Relaxed structures: Im-3m Fe(110) on Fm-3m Au(110)

2 cells of Fe(110) on 1 of Au(110), with [001] along [1-10]; the film is strained by +1.8% and +1.8% in the plane and −2.0% along its normal. The learned potential PET-MAD placed the film on the substrate, for up to three pairs of terminations. DFT then relaxed up to 6 Å on each side of the interface, with the rest of the substrate held and the rest of the film rigid, and the same atoms of each slab alone.

The interface (Au8Fe12), relaxed in r2SCAN+rVV10:
20
Lattice="2.9074 0 0 0 4.1116 0 0 0 35.84" pbc="T T F"
Au 1.46 2.052 6.884
Au 0.004 4.108 8.143
Au 1.458 2.054 9.727
Au 0.002 0.001 11.141
Au 1.453 2.057 12.607
Au 2.905 0.002 14.055
Au 1.45 2.059 15.536
Au 2.902 0.003 16.932
Fe 2.903 2.062 18.843
Fe 1.448 0.007 19.065
Fe 1.448 2.064 20.925
Fe 2.902 0.009 20.974
Fe 1.448 0.01 22.942
Fe 2.902 2.065 22.928
Fe 2.902 0.01 24.9
Fe 1.448 2.066 24.9
Fe 1.448 0.01 26.878
Fe 2.902 2.066 26.878
Fe 2.902 0.01 28.856
Fe 1.448 2.066 28.856

The slab of Fm-3m Au(110) alone (Au8), relaxed in r2SCAN+rVV10:
8
Lattice="2.9074 0 0 0 4.1116 0 0 0 23.04" pbc="T T F"
Au 1.46 2.052 6.519
Au 0.004 4.108 7.778
Au 1.458 2.054 9.362
Au 0.002 0.001 10.776
Au 1.453 2.057 12.271
Au 2.906 0.002 13.68
Au 1.451 2.058 15.234
Au 2.904 0.003 16.49

The strained slab of Im-3m Fe(110) alone (Fe12), relaxed in r2SCAN+rVV10:
12
Lattice="2.9074 0 0 0 4.1116 0 0 0 23.04" pbc="T T F"
Fe 1.447 0.01 6.618
Fe 2.901 2.065 6.618
Fe 2.901 0.01 8.547
Fe 1.447 2.065 8.547
Fe 1.447 0.01 10.542
Fe 2.901 2.066 10.542
Fe 2.901 0.01 12.509
Fe 1.447 2.065 12.509
Fe 1.447 0.01 14.487
Fe 2.901 2.065 14.487
Fe 2.901 0.01 16.465
Fe 1.447 2.065 16.465
